Relaxed surfaces of ZrN (P63/mmc)

Miller indices refer to the conventional cell with roughly a = 3.2 Å, c = 10.9 Å. A slab's termination, or an adsorbate's site, needn't be the most stable one. Unless it was free, the lattice is the bulk crystal's, which may come from another functional.

A (10-13) slab (40 N and 40 Zr atoms), relaxed in r2SCAN:
80
Lattice="6.4298 0 0 1.6075 13.6495 0 0 0 26.0103" pbc="T T F"
Zr 6.429 0.007 7.705
N 1.608 11.585 8.25
N 4.823 11.179 8.395
Zr 1.561 2.771 8.537
Zr 4.869 2.773 8.537
N 3.217 4.404 8.459
N 6.427 4.418 8.536
N 3.199 7.586 8.602
N 6.444 7.583 8.605
Zr 1.612 5.991 8.7
Zr 4.817 5.995 8.695
Zr 1.609 9.213 8.898
Zr 4.821 9.196 8.881
N 1.549 0.474 8.982
N 4.882 0.472 8.982
Zr 3.27 11.946 9.58
Zr 6.374 11.944 9.58
N 3.187 9.784 10.38
N 6.458 9.783 10.38
Zr 3.215 0.96 10.546
Zr 6.429 1.003 10.648
N 1.607 2.674 10.76
N 4.823 2.674 10.757
Zr 3.214 4.244 10.804
Zr 6.43 4.256 10.831
N 1.609 5.854 10.836
N 4.82 5.853 10.831
Zr 3.209 7.541 11.011
Zr 6.435 7.54 11.01
N 1.607 12.384 11.225
N 4.823 12.39 11.217
Zr 4.822 10.239 11.877
Zr 1.607 10.278 11.891
N 1.606 8.09 12.605
N 4.825 8.079 12.602
Zr 3.218 12.956 12.822
Zr 6.427 12.952 12.818
N 3.216 0.987 12.928
N 6.429 0.978 12.965
Zr 1.607 2.565 13.005
Zr 4.822 2.565 13.005
N 3.216 4.153 13.045
N 6.429 4.144 13.083
Zr 1.605 5.824 13.189
Zr 4.825 5.828 13.192
N 3.217 10.69 13.405
N 6.427 10.702 13.408
Zr 3.215 8.502 14.119
Zr 6.43 8.541 14.133
N 3.216 6.396 14.785
N 6.429 6.39 14.793
Zr 1.614 11.239 14.999
Zr 4.817 11.24 15
Zr 3.215 0.875 15.18
Zr 6.43 0.887 15.206
N 3.214 12.927 15.175
N 6.432 12.928 15.179
N 1.608 2.456 15.25
N 4.821 2.457 15.254
Zr 3.216 4.128 15.362
Zr 6.43 4.171 15.464
N 1.636 8.996 15.63
N 4.794 8.997 15.63
Zr 1.552 6.835 16.43
Zr 4.878 6.836 16.431
N 1.666 4.657 17.028
N 4.763 4.659 17.029
Zr 3.213 9.567 17.112
Zr 6.431 9.585 17.129
Zr 3.21 12.789 17.31
Zr 6.436 12.785 17.315
N 1.623 11.194 17.409
N 4.808 11.197 17.405
N 3.218 0.713 17.474
Zr 1.654 2.36 17.474
Zr 4.776 2.358 17.473
N 6.428 0.727 17.551
N 6.429 7.602 17.615
N 3.215 7.195 17.76
Zr 3.216 5.123 18.305

A (20-23) slab (32 N and 32 Zr atoms), relaxed in r2SCAN with the first 30 atoms held:
64
Lattice="3.2149 0 0 1.6075 23.1504 0 0 0 26.8215" pbc="T T F"
Zr 1.607 5.207 11.315
Zr 3.215 8.059 11.423
N 3.215 18.275 11.395
Zr 1.607 10.911 11.531
N 1.607 20.994 11.452
N 3.215 3.547 11.668
Zr 1.607 2.021 12.072
N 3.215 0.494 12.477
Zr 3.215 16.28 12.613
N 3.215 6.198 12.693
N 1.607 8.916 12.75
Zr 1.607 19.132 12.722
Zr 3.215 21.984 12.83
N 1.607 14.62 12.966
Zr 3.215 13.094 13.371
N 1.607 11.567 13.775
Zr 3.215 4.203 13.912
Zr 1.607 7.055 14.02
N 1.607 17.271 13.992
N 3.215 19.989 14.048
Zr 3.215 9.907 14.128
N 1.607 2.543 14.265
Zr 3.215 1.016 14.669
N 3.215 22.64 15.074
Zr 1.607 15.276 15.21
N 1.607 5.193 15.29
N 3.215 7.912 15.347
Zr 3.215 18.128 15.318
Zr 1.607 20.98 15.426
N 3.215 13.616 15.563
N 3.215 7.993 7.809
Zr 3.215 6.159 8.819
Zr 1.607 8.885 8.787
N 1.607 4.547 9.001
N 1.607 19.055 9.079
Zr 3.215 3.055 9.557
N 1.607 1.505 9.838
Zr 3.215 20.044 9.965
N 1.607 7.186 10.079
Zr 1.607 17.285 10.121
N 3.215 9.862 10.177
N 3.215 15.633 10.301
Zr 1.607 23.052 10.332
Zr 1.607 14.177 10.871
N 3.215 12.621 11.197
Zr 1.607 12.144 15.945
Zr 1.607 3.116 16.413
N 3.215 10.59 16.386
N 3.215 16.261 16.582
Zr 3.215 6.055 16.688
Zr 1.607 8.916 16.688
N 1.607 18.992 16.655
N 3.215 1.512 16.908
Zr 3.215 23.102 17.181
Zr 3.215 14.228 17.713
N 1.607 21.621 17.738
Zr 3.215 19.983 17.919
N 1.607 6.948 17.975
Zr 1.607 17.228 18.077
N 1.607 12.646 18.19
Zr 3.215 11.088 18.465
N 1.607 9.608 18.98
N 3.215 18.21 18.962
Zr 3.215 8.031 19.108

A (10-13) slab (20 N and 20 Zr atoms), relaxed in r2SCAN with the first 14 atoms held:
40
Lattice="3.2149 0 0 1.6075 13.6495 0 0 0 25.3242" pbc="T T F"
N 1.607 2.691 10.755
Zr 3.215 4.269 10.803
N 1.607 5.848 10.851
Zr 3.215 7.54 10.987
N 1.607 12.388 11.218
Zr 1.607 10.242 11.904
N 1.607 8.096 12.59
Zr 3.215 12.945 12.822
N 3.215 0.987 12.957
Zr 1.607 2.565 13.005
N 3.215 4.144 13.053
Zr 1.607 5.836 13.189
N 3.215 10.685 13.42
Zr 3.215 8.538 14.106
Zr 1.607 13.578 7.65
N 1.607 11.504 8.255
Zr 1.607 2.736 8.494
N 3.215 4.435 8.506
N 3.215 7.605 8.585
Zr 1.607 6.024 8.692
Zr 1.607 9.249 8.869
N 1.607 0.436 9.03
Zr 3.215 11.907 9.663
N 3.215 9.765 10.379
Zr 3.215 0.97 10.61
N 3.215 6.393 14.828
Zr 1.607 11.27 14.982
Zr 3.215 0.9 15.196
N 1.607 2.437 15.214
N 3.215 12.946 15.17
Zr 3.215 4.156 15.371
N 1.607 9.015 15.606
Zr 1.607 6.745 16.606
N 1.607 4.582 16.869
Zr 3.215 9.584 17.092
Zr 3.215 12.822 17.306
Zr 1.607 2.512 17.406
N 1.607 11.239 17.393
N 3.215 0.752 17.486
N 3.215 7.606 17.628

A (21-30) slab (40 N and 40 Zr atoms), relaxed in r2SCAN:
80
Lattice="8.5059 0 0 0 10.7955 0 0 0 25.8741" pbc="T T F"
Zr 2.058 8.097 7.71
N 3.623 6.616 7.968
N 3.623 9.577 7.968
Zr 5.411 5.399 8.339
Zr 5.411 10.794 8.339
N 7.153 1.258 8.667
N 7.153 4.14 8.667
Zr 7.53 8.097 8.718
Zr 0.214 2.699 8.925
N 0.701 6.705 8.891
N 0.701 9.488 8.891
Zr 2.45 5.458 9.296
Zr 2.45 10.736 9.296
N 4.302 1.212 9.599
N 4.302 4.186 9.599
Zr 4.289 8.097 9.573
N 6.089 6.683 9.907
N 6.089 9.51 9.907
Zr 6.002 2.699 9.97
Zr 7.938 5.424 10.224
Zr 7.938 10.769 10.224
N 1.172 1.307 10.595
N 1.172 4.09 10.595
Zr 1.268 8.097 10.736
Zr 3.012 2.699 10.898
N 3.045 6.665 11.012
N 3.045 9.528 11.012
Zr 4.881 5.399 11.404
Zr 4.881 10.794 11.404
N 6.668 1.267 11.718
N 6.668 4.131 11.718
Zr 6.698 8.097 11.711
Zr 8.457 2.699 12.007
N 0.025 6.682 12.087
N 0.025 9.511 12.087
Zr 1.806 0.037 12.409
Zr 1.806 5.361 12.409
N 3.616 1.305 12.734
N 3.616 4.093 12.734
Zr 3.69 8.097 12.778
Zr 5.424 2.699 13.096
N 5.497 6.703 13.14
N 5.497 9.491 13.14
Zr 7.308 5.435 13.465
Zr 7.308 10.759 13.465
N 0.583 1.285 13.787
N 0.583 4.113 13.787
Zr 0.657 8.097 13.867
Zr 2.415 2.699 14.163
N 2.446 6.665 14.156
N 2.446 9.528 14.156
Zr 4.232 0.002 14.47
Zr 4.232 5.396 14.47
N 6.068 1.267 14.862
N 6.068 4.13 14.862
Zr 6.101 8.097 14.976
Zr 7.846 2.699 15.138
N 7.942 6.705 15.279
N 7.942 9.488 15.279
Zr 1.176 0.026 15.65
Zr 1.176 5.371 15.65
Zr 3.111 8.097 15.904
N 3.024 1.286 15.967
N 3.024 4.112 15.967
Zr 4.825 2.699 16.301
N 4.812 6.61 16.275
N 4.812 9.583 16.275
Zr 6.664 0.06 16.578
Zr 6.664 5.338 16.578
Zr 0.393 8.097 16.949
N 8.413 1.307 16.983
N 8.413 4.091 16.983
Zr 1.584 2.699 17.156
N 1.96 6.656 17.207
N 1.96 9.538 17.207
Zr 3.702 0.002 17.535
Zr 3.702 5.396 17.535
N 5.49 1.218 17.906
N 5.49 4.179 17.906
Zr 7.056 2.699 18.164

A (0001) slab (8 N and 8 Zr atoms), relaxed in r2SCAN:
16
Lattice="3.2149 0 0 0 5.5684 0 0 0 25.7955" pbc="T T F"
Zr 1.607 4.84 7.755
N 0 3.796 8.863
N 1.607 0.812 9.002
Zr 1.607 2.753 10.058
Zr 0 0.001 10.336
N 0 1.861 11.47
N 1.607 4.561 11.498
Zr 1.607 0.867 12.916
Zr 0 3.651 12.88
N 0 1.777 14.297
N 1.607 4.645 14.325
Zr 1.607 2.785 15.459
Zr 0 5.537 15.738
N 0 3.596 16.793
N 1.607 1.011 16.932
Zr 0 2.056 18.041
